Relaxed surfaces of Sc3MoO6 (R-3)

Miller indices refer to the conventional cell with roughly a = 9.0 Å, c = 10.6 Å. A slab's termination, or an adsorbate's site, needn't be the most stable one. Unless it was free, the lattice is the bulk crystal's, which may come from another functional.

A (21-31) slab with H2O added as an adsorbate (2 H, 12 Mo, 73 O and 36 Sc atoms), relaxed in r2SCAN+U with the first 39 atoms held:
123
Lattice="12.4524 0 0 5.7577 13.7739 0 0 0 23.3352" pbc="T T F"
Mo 5.841 7.883 6.12
O 12.563 5.827 6.361
O 6.165 6.026 6.483
O 9.662 7.52 6.749
O 4.04 7.792 6.748
O 10.973 12.475 6.941
O 3.306 4.332 6.97
O 9.469 4.488 7.047
O 17.214 12.528 6.975
O 2.34 0.587 7.096
O 8.587 0.617 7.094
O 6.731 9.342 7.098
O 5.326 1.817 7.155
O 11.586 1.911 7.19
Sc 10.873 6.008 7.287
Sc 6.515 0.18 7.371
Sc 0.291 0.251 7.41
Sc 3.361 2.333 7.527
Sc 9.586 2.427 7.506
Sc 13.814 4.994 7.524
Mo 9.013 12.489 7.619
Mo 15.225 12.518 7.603
Sc 7.615 5.122 7.699
Sc 4.378 5.825 7.739
Sc 8.636 8.616 7.849
Sc 14.84 8.625 7.841
O 12.895 9.103 7.903
Sc 5.525 10.848 7.947
O 15.823 10.454 8.019
Sc 11.74 10.77 7.973
O 9.599 10.462 8.085
O 13.224 12.192 8.35
O 14.84 6.543 8.361
O 6.992 12.203 8.402
O 7.942 3.194 8.611
O 1.716 3.138 8.659
O 12.026 4.795 8.723
O 7.754 6.814 8.73
O 5.744 4.704 8.791
Mo 5.979 2.661 8.972
Mo 12.187 2.739 9.048
O 6.307 0.615 9.36
O 12.546 0.679 9.401
O 10.927 7.08 9.426
O 10.213 2.128 9.474
O 4.005 2.174 9.522
O 15.581 12.648 9.601
O 9.325 12.721 9.624
O 4.816 6.905 9.785
O 5.329 10.07 9.83
Sc 12.457 8.389 9.945
O 14.664 8.773 9.907
O 11.469 10.262 9.918
O 8.415 8.828 10.036
Sc 15.638 10.556 10.219
Sc 13.46 13.092 10.246
Sc 6.35 8.131 10.254
Sc 9.385 10.6 10.25
Sc 7.249 13.135 10.273
Mo 9.028 6.782 10.41
Mo 15.248 6.768 10.421
Sc 10.799 0.432 10.562
Sc 4.576 0.472 10.59
Sc 2.416 3.037 10.628
Sc 8.658 2.952 10.57
Sc 11.692 5.422 10.586
O 9.621 4.731 10.787
O 6.588 3.28 10.897
O 3.394 4.797 10.942
Sc 5.574 5.148 10.885
O 12.721 3.49 11.014
O 13.224 6.669 11.043
O 8.722 0.831 11.211
O 2.463 0.913 11.241
O 14.037 11.385 11.317
O 7.13 6.497 11.418
O 7.825 11.424 11.356
O 5.498 12.871 11.433
O 11.736 12.94 11.473
Mo 5.856 10.816 11.79
Mo 12.06 10.895 11.854
O 12.281 8.852 12.03
O 10.302 6.73 12.094
O 5.99 8.757 12.135
O 10.095 10.369 12.225
O 16.32 10.402 12.174
O 11.063 1.354 12.432
O 4.821 1.361 12.488
O 3.176 7.019 12.48
O 8.452 3.089 12.741
Sc 6.315 2.779 12.842
O 2.235 3.113 12.845
Sc 12.532 2.722 12.895
O 5.216 4.453 12.851
Sc 9.398 4.927 12.956
Sc 3.247 4.947 13.131
Sc 13.629 7.717 13.076
Sc 10.406 8.437 13.113
Mo 2.821 1.051 13.239
Mo 9.038 1.064 13.212
Sc 4.186 8.56 13.268
Sc 8.448 11.137 13.321
Sc 14.675 11.223 13.306
Sc 17.755 13.313 13.421
Sc 7.183 7.501 13.497
Sc 11.527 13.375 13.462
O 6.449 11.639 13.649
O 11.267 4.206 13.724
O 12.716 11.731 13.681
O 9.452 12.934 13.738
O 15.706 12.961 13.732
O 8.535 9.047 13.75
O 0.83 1.032 13.864
O 7.083 1.066 13.888
O 14.739 9.208 13.864
O 13.862 5.775 14.016
O 8.403 6.049 14.082
O 5.42 7.552 14.441
O 11.826 7.575 14.36
Mo 12.088 5.703 14.702
H 4.74 6.448 14.845
O 4.04 5.606 15.033
H 3.365 5.959 15.619

A (21-31) slab with H2O added as an adsorbate (2 H, 12 Mo, 73 O and 36 Sc atoms), relaxed in r2SCAN+U with the first 39 atoms held:
123
Lattice="12.4524 0 0 5.7577 13.7739 0 0 0 23.3352" pbc="T T F"
Mo 5.841 7.883 6.12
O 12.563 5.827 6.361
O 6.165 6.026 6.483
O 9.662 7.52 6.749
O 4.04 7.792 6.748
O 10.973 12.475 6.941
O 3.306 4.332 6.97
O 9.469 4.488 7.047
O 17.214 12.528 6.975
O 2.34 0.587 7.096
O 8.587 0.617 7.094
O 6.731 9.342 7.098
O 5.326 1.817 7.155
O 11.586 1.911 7.19
Sc 10.873 6.008 7.287
Sc 6.515 0.18 7.371
Sc 0.291 0.251 7.41
Sc 3.361 2.333 7.527
Sc 9.586 2.427 7.506
Sc 13.814 4.994 7.524
Mo 9.013 12.489 7.619
Mo 15.225 12.518 7.603
Sc 7.615 5.122 7.699
Sc 4.378 5.825 7.739
Sc 8.636 8.616 7.849
Sc 14.84 8.625 7.841
O 12.895 9.103 7.903
Sc 5.525 10.848 7.947
O 15.823 10.454 8.019
Sc 11.74 10.77 7.973
O 9.599 10.462 8.085
O 13.224 12.192 8.35
O 14.84 6.543 8.361
O 6.992 12.203 8.402
O 7.942 3.194 8.611
O 1.716 3.138 8.659
O 12.026 4.795 8.723
O 7.754 6.814 8.73
O 5.744 4.704 8.791
Mo 5.979 2.662 8.977
Mo 12.181 2.738 9.046
O 6.305 0.617 9.358
O 12.543 0.68 9.401
O 10.933 7.079 9.438
O 10.212 2.134 9.478
O 4.004 2.168 9.516
O 15.586 12.648 9.598
O 9.327 12.716 9.621
O 4.814 6.899 9.775
O 5.334 10.071 9.825
O 14.666 8.772 9.908
O 11.478 10.259 9.923
Sc 12.461 8.39 9.957
O 8.422 8.824 10.033
Sc 6.359 8.13 10.242
Sc 15.645 10.559 10.224
Sc 9.393 10.594 10.253
Sc 7.243 13.123 10.271
Sc 13.469 13.102 10.25
Mo 9.025 6.775 10.416
Mo 15.25 6.779 10.416
Sc 10.783 0.434 10.566
Sc 4.581 0.462 10.58
Sc 8.653 2.948 10.584
Sc 2.4 2.997 10.605
Sc 11.691 5.419 10.59
O 9.627 4.727 10.804
O 6.571 3.298 10.913
O 3.377 4.783 10.922
Sc 5.587 5.166 10.879
O 12.714 3.478 11.009
O 13.234 6.656 11.061
O 8.714 0.834 11.209
O 2.461 0.903 11.232
O 14.047 11.39 11.317
O 7.118 6.475 11.396
O 7.839 11.421 11.356
O 5.495 12.87 11.432
O 11.737 12.94 11.469
Mo 5.868 10.813 11.786
Mo 12.074 10.9 11.86
O 12.309 8.856 12.044
O 10.292 6.744 12.103
O 6.025 8.758 12.109
O 10.111 10.363 12.224
O 16.334 10.411 12.171
O 11.055 1.347 12.445
O 4.82 1.366 12.472
O 3.209 7.013 12.472
O 2.224 3.102 12.814
O 8.445 3.095 12.755
Sc 12.523 2.706 12.889
Sc 6.302 2.785 12.859
O 5.152 4.459 12.925
Sc 3.205 4.932 12.988
Sc 9.41 4.938 12.984
Sc 13.672 7.731 13.094
Sc 10.437 8.434 13.133
Mo 2.825 1.039 13.228
Mo 9.059 1.099 13.261
Sc 4.238 8.56 13.307
Sc 8.465 11.126 13.326
Sc 14.695 11.218 13.302
Sc 17.766 13.298 13.421
Sc 7.18 7.549 13.546
Sc 11.526 13.385 13.455
O 6.468 11.637 13.644
O 11.322 4.223 13.721
O 12.734 11.758 13.682
O 9.462 12.941 13.742
O 8.584 9.068 13.79
O 15.73 12.944 13.792
O 0.84 1.023 13.859
O 7.04 1.103 13.937
O 14.746 9.222 13.866
O 14.012 5.766 14.088
O 8.389 6.04 14.086
O 11.887 7.534 14.352
O 5.489 7.731 14.474
Mo 12.207 5.673 14.709
O 9.277 1.243 15.505
H 9.516 0.308 15.623
H 8.315 1.281 15.653

A (21-31) slab with H2O added as an adsorbate (2 H, 12 Mo, 73 O and 36 Sc atoms), relaxed in r2SCAN+U with the first 39 atoms held:
123
Lattice="12.4524 0 0 5.7577 13.7739 0 0 0 23.3352" pbc="T T F"
Mo 5.841 7.883 6.12
O 12.563 5.827 6.361
O 6.165 6.026 6.483
O 9.662 7.52 6.749
O 4.04 7.792 6.748
O 10.973 12.475 6.941
O 3.306 4.332 6.97
O 9.469 4.488 7.047
O 17.214 12.528 6.975
O 2.34 0.587 7.096
O 8.587 0.617 7.094
O 6.731 9.342 7.098
O 5.326 1.817 7.155
O 11.586 1.911 7.19
Sc 10.873 6.008 7.287
Sc 6.515 0.18 7.371
Sc 0.291 0.251 7.41
Sc 3.361 2.333 7.527
Sc 9.586 2.427 7.506
Sc 13.814 4.994 7.524
Mo 9.013 12.489 7.619
Mo 15.225 12.518 7.603
Sc 7.615 5.122 7.699
Sc 4.378 5.825 7.739
Sc 8.636 8.616 7.849
Sc 14.84 8.625 7.841
O 12.895 9.103 7.903
Sc 5.525 10.848 7.947
O 15.823 10.454 8.019
Sc 11.74 10.77 7.973
O 9.599 10.462 8.085
O 13.224 12.192 8.35
O 14.84 6.543 8.361
O 6.992 12.203 8.402
O 7.942 3.194 8.611
O 1.716 3.138 8.659
O 12.026 4.795 8.723
O 7.754 6.814 8.73
O 5.744 4.704 8.791
Mo 5.986 2.663 8.981
Mo 12.194 2.73 9.021
O 6.306 0.616 9.36
O 12.537 0.681 9.391
O 4.014 2.164 9.512
O 10.213 2.179 9.491
O 10.905 7.052 9.607
O 9.327 12.716 9.619
O 15.57 12.669 9.604
O 4.779 6.909 9.722
O 5.314 10.097 9.821
O 14.659 8.774 9.914
O 11.456 10.252 9.921
Sc 12.441 8.367 9.99
O 8.373 8.846 10.028
Sc 6.314 8.15 10.187
Sc 15.626 10.565 10.22
Sc 13.464 13.105 10.248
Sc 9.373 10.599 10.259
Sc 7.246 13.138 10.268
Mo 15.24 6.782 10.416
Mo 8.946 6.802 10.5
Sc 4.581 0.455 10.581
Sc 10.788 0.455 10.561
Sc 2.435 3.004 10.602
Sc 8.678 3.022 10.614
Sc 11.729 5.324 10.623
O 6.583 3.327 10.919
O 12.787 3.43 10.935
O 3.39 4.796 10.933
Sc 5.551 5.18 10.869
O 9.659 4.8 10.959
O 13.223 6.629 11.081
O 2.472 0.904 11.232
O 8.703 0.878 11.209
O 14.025 11.389 11.312
O 7.006 6.529 11.352
O 7.831 11.454 11.365
O 5.493 12.911 11.432
O 11.736 12.933 11.471
Mo 5.857 10.861 11.775
Mo 12.055 10.883 11.849
O 12.247 8.824 12.04
O 6.033 8.816 12.068
O 10.078 10.398 12.239
O 16.324 10.443 12.163
O 11.049 1.364 12.429
O 4.823 1.362 12.469
O 9.652 6.932 12.485
O 3.257 7.037 12.45
Sc 12.567 2.714 12.812
O 2.242 3.104 12.795
O 8.447 3.111 12.787
Sc 6.288 2.773 12.851
O 5.156 4.453 12.998
Sc 3.157 4.97 13.023
Sc 13.666 7.689 13.124
Mo 2.824 1.055 13.231
Mo 9.032 1.073 13.216
Sc 9.326 4.944 13.179
Sc 10.426 8.554 13.247
O 11.459 4.355 13.273
Sc 4.216 8.612 13.281
Sc 14.671 11.226 13.306
Sc 8.444 11.197 13.359
Sc 17.743 13.336 13.425
Sc 7.175 7.727 13.453
Sc 11.532 13.373 13.462
O 6.444 11.676 13.639
O 12.701 11.725 13.681
O 15.69 12.981 13.735
O 9.462 12.966 13.77
O 0.841 1.037 13.857
O 7.069 1.076 13.889
O 14.744 9.239 13.854
H 6.715 5.328 13.963
O 7.599 5.729 14.017
O 13.992 5.799 14.015
O 8.58 9.182 13.951
O 11.918 7.542 14.335
O 5.542 7.87 14.44
Mo 12.054 5.633 14.667
O 10.033 5.228 15.151
H 9.455 5.739 15.723

A (21-31) slab with NH3 added as an adsorbate (3 H, 12 Mo, 1 N, 72 O and 36 Sc atoms), relaxed in r2SCAN+U with the first 39 atoms held:
124
Lattice="12.4524 0 0 5.7577 13.7739 0 0 0 23.3352" pbc="T T F"
Mo 5.841 7.883 6.12
O 12.563 5.827 6.361
O 6.165 6.026 6.483
O 9.662 7.52 6.749
O 4.04 7.792 6.748
O 10.973 12.475 6.941
O 3.306 4.332 6.97
O 9.469 4.488 7.047
O 17.214 12.528 6.975
O 2.34 0.587 7.096
O 8.587 0.617 7.094
O 6.731 9.342 7.098
O 5.326 1.817 7.155
O 11.586 1.911 7.19
Sc 10.873 6.008 7.287
Sc 6.515 0.18 7.371
Sc 0.291 0.251 7.41
Sc 3.361 2.333 7.527
Sc 9.586 2.427 7.506
Sc 13.814 4.994 7.524
Mo 9.013 12.489 7.619
Mo 15.225 12.518 7.603
Sc 7.615 5.122 7.699
Sc 4.378 5.825 7.739
Sc 8.636 8.616 7.849
Sc 14.84 8.625 7.841
O 12.895 9.103 7.903
Sc 5.525 10.848 7.947
O 15.823 10.454 8.019
Sc 11.74 10.77 7.973
O 9.599 10.462 8.085
O 13.224 12.192 8.35
O 14.84 6.543 8.361
O 6.992 12.203 8.402
O 7.942 3.194 8.611
O 1.716 3.138 8.659
O 12.026 4.795 8.723
O 7.754 6.814 8.73
O 5.744 4.704 8.791
Mo 5.979 2.662 8.971
Mo 12.186 2.739 9.048
O 6.307 0.615 9.36
O 12.545 0.68 9.4
O 10.928 7.08 9.433
O 10.213 2.13 9.475
O 4.005 2.172 9.519
O 15.58 12.649 9.601
O 9.325 12.72 9.622
O 4.812 6.9 9.782
O 5.329 10.073 9.827
Sc 12.459 8.388 9.948
O 14.667 8.769 9.909
O 11.47 10.262 9.918
O 8.414 8.829 10.033
Sc 6.351 8.127 10.247
Sc 15.64 10.555 10.222
Sc 13.461 13.091 10.245
Sc 9.385 10.599 10.251
Sc 7.248 13.132 10.272
Mo 9.022 6.782 10.414
Mo 15.25 6.765 10.427
Sc 10.797 0.432 10.562
Sc 4.576 0.469 10.586
Sc 2.413 3.028 10.622
Sc 8.66 2.957 10.571
Sc 11.689 5.422 10.586
O 9.621 4.734 10.791
O 6.586 3.283 10.894
O 3.394 4.788 10.94
Sc 5.575 5.15 10.889
O 12.718 3.49 11.013
O 13.225 6.666 11.046
O 8.718 0.833 11.211
O 2.462 0.913 11.237
O 14.037 11.384 11.315
O 7.122 6.487 11.411
O 7.828 11.426 11.356
O 5.498 12.874 11.432
O 11.736 12.939 11.471
Mo 5.859 10.817 11.787
Mo 12.062 10.894 11.854
O 12.282 8.85 12.03
O 10.28 6.739 12.108
O 6 8.759 12.116
O 10.096 10.373 12.223
O 16.323 10.412 12.174
O 11.058 1.355 12.432
O 4.819 1.357 12.484
O 3.189 7 12.495
O 8.448 3.088 12.741
Sc 6.316 2.77 12.831
O 2.227 3.107 12.839
Sc 12.521 2.723 12.893
O 5.209 4.44 12.871
Sc 9.377 4.94 12.966
Sc 3.225 4.931 13.114
Sc 13.639 7.717 13.077
Sc 10.411 8.446 13.119
Mo 2.816 1.044 13.234
Mo 9.035 1.063 13.212
Sc 4.206 8.561 13.283
Sc 8.449 11.138 13.325
Sc 14.678 11.22 13.305
Sc 17.752 13.311 13.421
Sc 7.169 7.536 13.521
Sc 11.526 13.374 13.46
O 6.452 11.644 13.647
O 11.264 4.213 13.723
O 12.716 11.733 13.68
O 9.451 12.939 13.746
O 15.704 12.964 13.736
O 8.551 9.064 13.772
O 0.827 1.034 13.864
O 7.077 1.069 13.895
O 14.735 9.211 13.858
O 13.87 5.772 14.004
O 8.363 6.035 14.093
O 11.832 7.572 14.361
O 5.448 7.667 14.463
Mo 12.099 5.703 14.698
H 4.609 6.212 15.088
N 4.017 5.365 15.243
H 4.633 4.67 15.648
H 3.325 5.606 15.944

A (21-31) slab with NH3 added as an adsorbate (3 H, 12 Mo, 1 N, 72 O and 36 Sc atoms), relaxed in r2SCAN+U with the first 39 atoms held:
124
Lattice="12.4524 0 0 5.7577 13.7739 0 0 0 23.3352" pbc="T T F"
Mo 5.841 7.883 6.12
O 12.563 5.827 6.361
O 6.165 6.026 6.483
O 9.662 7.52 6.749
O 4.04 7.792 6.748
O 10.973 12.475 6.941
O 3.306 4.332 6.97
O 9.469 4.488 7.047
O 17.214 12.528 6.975
O 2.34 0.587 7.096
O 8.587 0.617 7.094
O 6.731 9.342 7.098
O 5.326 1.817 7.155
O 11.586 1.911 7.19
Sc 10.873 6.008 7.287
Sc 6.515 0.18 7.371
Sc 0.291 0.251 7.41
Sc 3.361 2.333 7.527
Sc 9.586 2.427 7.506
Sc 13.814 4.994 7.524
Mo 9.013 12.489 7.619
Mo 15.225 12.518 7.603
Sc 7.615 5.122 7.699
Sc 4.378 5.825 7.739
Sc 8.636 8.616 7.849
Sc 14.84 8.625 7.841
O 12.895 9.103 7.903
Sc 5.525 10.848 7.947
O 15.823 10.454 8.019
Sc 11.74 10.77 7.973
O 9.599 10.462 8.085
O 13.224 12.192 8.35
O 14.84 6.543 8.361
O 6.992 12.203 8.402
O 7.942 3.194 8.611
O 1.716 3.138 8.659
O 12.026 4.795 8.723
O 7.754 6.814 8.73
O 5.744 4.704 8.791
Mo 5.979 2.661 8.975
Mo 12.181 2.737 9.048
O 6.303 0.617 9.359
O 12.54 0.68 9.401
O 10.934 7.082 9.437
O 10.211 2.134 9.479
O 4.003 2.168 9.517
O 15.587 12.645 9.598
O 9.325 12.717 9.621
O 4.816 6.898 9.778
O 5.337 10.067 9.825
O 14.666 8.77 9.908
O 11.476 10.258 9.922
Sc 12.464 8.393 9.955
O 8.422 8.824 10.033
Sc 6.359 8.132 10.243
Sc 15.644 10.559 10.224
Sc 9.392 10.597 10.253
Sc 7.24 13.125 10.269
Sc 13.471 13.104 10.254
Mo 9.026 6.778 10.413
Mo 15.25 6.778 10.417
Sc 10.776 0.433 10.571
Sc 4.579 0.461 10.581
Sc 8.654 2.944 10.586
Sc 2.402 2.997 10.604
Sc 11.693 5.423 10.582
O 9.631 4.729 10.799
O 6.573 3.296 10.911
O 3.382 4.783 10.923
Sc 5.59 5.165 10.876
O 12.715 3.49 11.012
O 13.234 6.658 11.061
O 8.711 0.827 11.213
O 2.453 0.906 11.235
O 14.046 11.388 11.315
O 7.123 6.472 11.4
O 7.839 11.424 11.358
O 5.496 12.869 11.428
O 11.734 12.94 11.47
Mo 5.869 10.812 11.785
Mo 12.074 10.9 11.858
O 12.31 8.857 12.045
O 10.289 6.748 12.108
O 6.028 8.756 12.112
O 10.109 10.367 12.225
O 16.335 10.407 12.168
O 11.068 1.366 12.435
O 4.809 1.365 12.473
O 3.207 7.014 12.475
O 2.225 3.103 12.815
O 8.446 3.115 12.759
Sc 12.527 2.712 12.89
Sc 6.3 2.776 12.853
O 5.152 4.453 12.932
Sc 3.211 4.929 12.986
Sc 9.408 4.953 12.972
Sc 13.677 7.742 13.093
Sc 10.437 8.445 13.132
Mo 2.818 1.037 13.231
Mo 9.08 1.13 13.286
Sc 4.24 8.562 13.307
Sc 8.462 11.131 13.327
Sc 14.7 11.236 13.299
Sc 17.761 13.298 13.414
Sc 7.179 7.545 13.548
Sc 11.536 13.388 13.456
O 6.466 11.638 13.645
O 12.731 11.751 13.681
O 9.457 12.943 13.748
O 15.739 12.952 13.736
O 11.296 4.202 13.767
O 8.584 9.064 13.791
O 0.828 1.034 13.883
O 7.047 1.102 13.904
O 14.75 9.226 13.867
O 14.011 5.759 14.092
O 8.383 6.022 14.104
O 11.88 7.542 14.358
O 5.492 7.73 14.476
Mo 12.207 5.684 14.692
N 9.453 1.73 15.44
H 9.152 2.691 15.566
H 10.394 1.657 15.811
H 8.841 1.146 16

A (21-31) slab with NH3 added as an adsorbate (3 H, 12 Mo, 1 N, 72 O and 36 Sc atoms), relaxed in r2SCAN+U with the first 39 atoms held:
124
Lattice="12.4524 0 0 5.7577 13.7739 0 0 0 23.3352" pbc="T T F"
Mo 5.841 7.883 6.12
O 12.563 5.827 6.361
O 6.165 6.026 6.483
O 9.662 7.52 6.749
O 4.04 7.792 6.748
O 10.973 12.475 6.941
O 3.306 4.332 6.97
O 9.469 4.488 7.047
O 17.214 12.528 6.975
O 2.34 0.587 7.096
O 8.587 0.617 7.094
O 6.731 9.342 7.098
O 5.326 1.817 7.155
O 11.586 1.911 7.19
Sc 10.873 6.008 7.287
Sc 6.515 0.18 7.371
Sc 0.291 0.251 7.41
Sc 3.361 2.333 7.527
Sc 9.586 2.427 7.506
Sc 13.814 4.994 7.524
Mo 9.013 12.489 7.619
Mo 15.225 12.518 7.603
Sc 7.615 5.122 7.699
Sc 4.378 5.825 7.739
Sc 8.636 8.616 7.849
Sc 14.84 8.625 7.841
O 12.895 9.103 7.903
Sc 5.525 10.848 7.947
O 15.823 10.454 8.019
Sc 11.74 10.77 7.973
O 9.599 10.462 8.085
O 13.224 12.192 8.35
O 14.84 6.543 8.361
O 6.992 12.203 8.402
O 7.942 3.194 8.611
O 1.716 3.138 8.659
O 12.026 4.795 8.723
O 7.754 6.814 8.73
O 5.744 4.704 8.791
Mo 5.987 2.662 8.983
Mo 12.193 2.73 9.026
O 6.305 0.615 9.36
O 12.537 0.681 9.392
O 4.013 2.165 9.513
O 10.213 2.181 9.492
O 10.901 7.056 9.603
O 9.327 12.714 9.619
O 15.568 12.668 9.604
O 4.776 6.908 9.717
O 5.312 10.096 9.82
O 14.657 8.775 9.913
O 11.456 10.253 9.921
Sc 12.441 8.37 9.991
O 8.373 8.843 10.029
Sc 6.312 8.147 10.184
Sc 15.625 10.565 10.22
Sc 13.463 13.105 10.248
Sc 9.372 10.598 10.259
Sc 7.245 13.135 10.269
Mo 15.239 6.782 10.415
Mo 8.943 6.799 10.506
Sc 4.58 0.455 10.581
Sc 10.787 0.454 10.56
Sc 2.429 3.002 10.604
Sc 8.684 3.028 10.621
Sc 11.726 5.331 10.607
O 6.588 3.327 10.921
O 12.774 3.441 10.948
O 3.384 4.794 10.929
Sc 5.547 5.177 10.866
O 9.672 4.8 10.97
O 13.22 6.632 11.079
O 2.471 0.901 11.231
O 8.701 0.881 11.207
O 7 6.529 11.34
O 14.024 11.389 11.312
O 7.83 11.451 11.365
O 5.492 12.905 11.429
O 11.736 12.932 11.472
Mo 5.856 10.856 11.774
Mo 12.052 10.883 11.85
O 12.243 8.823 12.039
O 6.03 8.81 12.066
O 10.076 10.397 12.239
O 16.322 10.442 12.164
O 11.049 1.35 12.429
O 3.259 7.036 12.446
O 4.824 1.361 12.47
O 9.642 6.925 12.502
Sc 12.563 2.704 12.826
O 2.241 3.096 12.794
O 8.451 3.108 12.798
Sc 6.291 2.772 12.851
O 5.156 4.451 12.99
Sc 3.151 4.967 13.019
Sc 13.659 7.678 13.123
Mo 2.824 1.051 13.231
Mo 9.032 1.065 13.214
Sc 9.311 4.951 13.216
Sc 10.423 8.553 13.248
Sc 4.21 8.611 13.279
Sc 14.667 11.22 13.307
O 11.426 4.274 13.396
Sc 8.443 11.193 13.36
Sc 17.741 13.328 13.423
Sc 7.167 7.727 13.458
Sc 11.531 13.372 13.463
O 6.442 11.67 13.639
O 12.698 11.723 13.682
O 15.687 12.976 13.741
O 9.463 12.963 13.773
O 0.841 1.025 13.861
O 7.07 1.074 13.893
H 6.656 5.321 13.864
O 14.736 9.233 13.851
O 7.544 5.709 13.968
O 13.994 5.788 13.997
O 8.578 9.181 13.954
O 11.903 7.535 14.333
O 5.535 7.881 14.444
Mo 12.052 5.631 14.7
N 10.005 5.327 15.323
H 9.477 6.05 15.799
H 9.861 4.49 15.882

A (21-31) slab (12 Mo, 72 O and 36 Sc atoms), relaxed in r2SCAN+U with the first 39 atoms held:
120
Lattice="12.4524 0 0 5.7577 13.7739 0 0 0 23.3352" pbc="T T F"
Mo 5.841 7.883 6.12
O 12.563 5.827 6.361
O 6.165 6.026 6.483
O 9.662 7.52 6.749
O 4.04 7.792 6.748
O 10.973 12.475 6.941
O 3.306 4.332 6.97
O 9.469 4.488 7.047
O 17.214 12.528 6.975
O 2.34 0.587 7.096
O 8.587 0.617 7.094
O 6.731 9.342 7.098
O 5.326 1.817 7.155
O 11.586 1.911 7.19
Sc 10.873 6.008 7.287
Sc 6.515 0.18 7.371
Sc 0.291 0.251 7.41
Sc 3.361 2.333 7.527
Sc 9.586 2.427 7.506
Sc 13.814 4.994 7.524
Mo 9.013 12.489 7.619
Mo 15.225 12.518 7.603
Sc 7.615 5.122 7.699
Sc 4.378 5.825 7.739
Sc 8.636 8.616 7.849
Sc 14.84 8.625 7.841
O 12.895 9.103 7.903
Sc 5.525 10.848 7.947
O 15.823 10.454 8.019
Sc 11.74 10.77 7.973
O 9.599 10.462 8.085
O 13.224 12.192 8.35
O 14.84 6.543 8.361
O 6.992 12.203 8.402
O 7.942 3.194 8.611
O 1.716 3.138 8.659
O 12.026 4.795 8.723
O 7.754 6.814 8.73
O 5.744 4.704 8.791
Mo 5.979 2.662 8.977
Mo 12.181 2.739 9.046
O 6.309 0.617 9.361
O 12.548 0.682 9.401
O 10.931 7.08 9.436
O 10.21 2.132 9.477
O 4.005 2.167 9.518
O 9.33 12.717 9.622
O 15.582 12.65 9.6
O 4.813 6.898 9.774
O 5.333 10.072 9.825
O 14.667 8.772 9.909
O 11.476 10.258 9.92
Sc 12.461 8.389 9.955
O 8.42 8.824 10.032
Sc 6.357 8.131 10.242
Sc 15.646 10.556 10.227
Sc 13.465 13.091 10.246
Sc 9.392 10.594 10.254
Sc 7.249 13.122 10.272
Mo 9.024 6.778 10.416
Mo 15.25 6.778 10.416
Sc 10.799 0.431 10.562
Sc 4.582 0.463 10.587
Sc 2.402 2.997 10.606
Sc 8.657 2.961 10.58
Sc 11.692 5.421 10.588
O 9.628 4.73 10.799
O 6.572 3.297 10.914
O 3.379 4.783 10.923
Sc 5.587 5.166 10.878
O 12.713 3.483 11.009
O 13.234 6.656 11.058
O 8.719 0.835 11.213
O 2.465 0.902 11.234
O 14.043 11.386 11.316
O 7.116 6.474 11.395
O 7.838 11.42 11.357
O 5.5 12.872 11.432
O 11.739 12.938 11.472
Mo 5.866 10.813 11.787
Mo 12.068 10.894 11.857
O 12.303 8.851 12.042
O 10.293 6.741 12.103
O 6.022 8.758 12.109
O 10.106 10.36 12.223
O 16.332 10.415 12.174
O 11.057 1.35 12.433
O 4.823 1.364 12.484
O 3.207 7.011 12.472
O 8.449 3.093 12.747
O 2.225 3.101 12.813
Sc 12.523 2.705 12.887
Sc 6.308 2.784 12.86
O 5.153 4.454 12.928
Sc 3.207 4.93 12.99
Sc 9.412 4.938 12.981
Sc 13.669 7.728 13.094
Sc 10.433 8.434 13.135
Mo 2.823 1.038 13.231
Mo 9.035 1.066 13.214
Sc 4.235 8.559 13.307
Sc 8.461 11.126 13.328
Sc 14.686 11.221 13.307
Sc 17.756 13.3 13.423
Sc 7.176 7.547 13.544
Sc 11.532 13.375 13.462
O 6.462 11.64 13.644
O 11.314 4.208 13.737
O 12.721 11.738 13.68
O 9.46 12.938 13.74
O 15.707 12.967 13.737
O 8.579 9.066 13.787
O 0.834 1.023 13.857
O 7.075 1.079 13.891
O 14.741 9.221 13.861
O 14.007 5.759 14.084
O 8.391 6.038 14.083
O 11.883 7.529 14.351
O 5.484 7.723 14.47
Mo 12.203 5.669 14.709
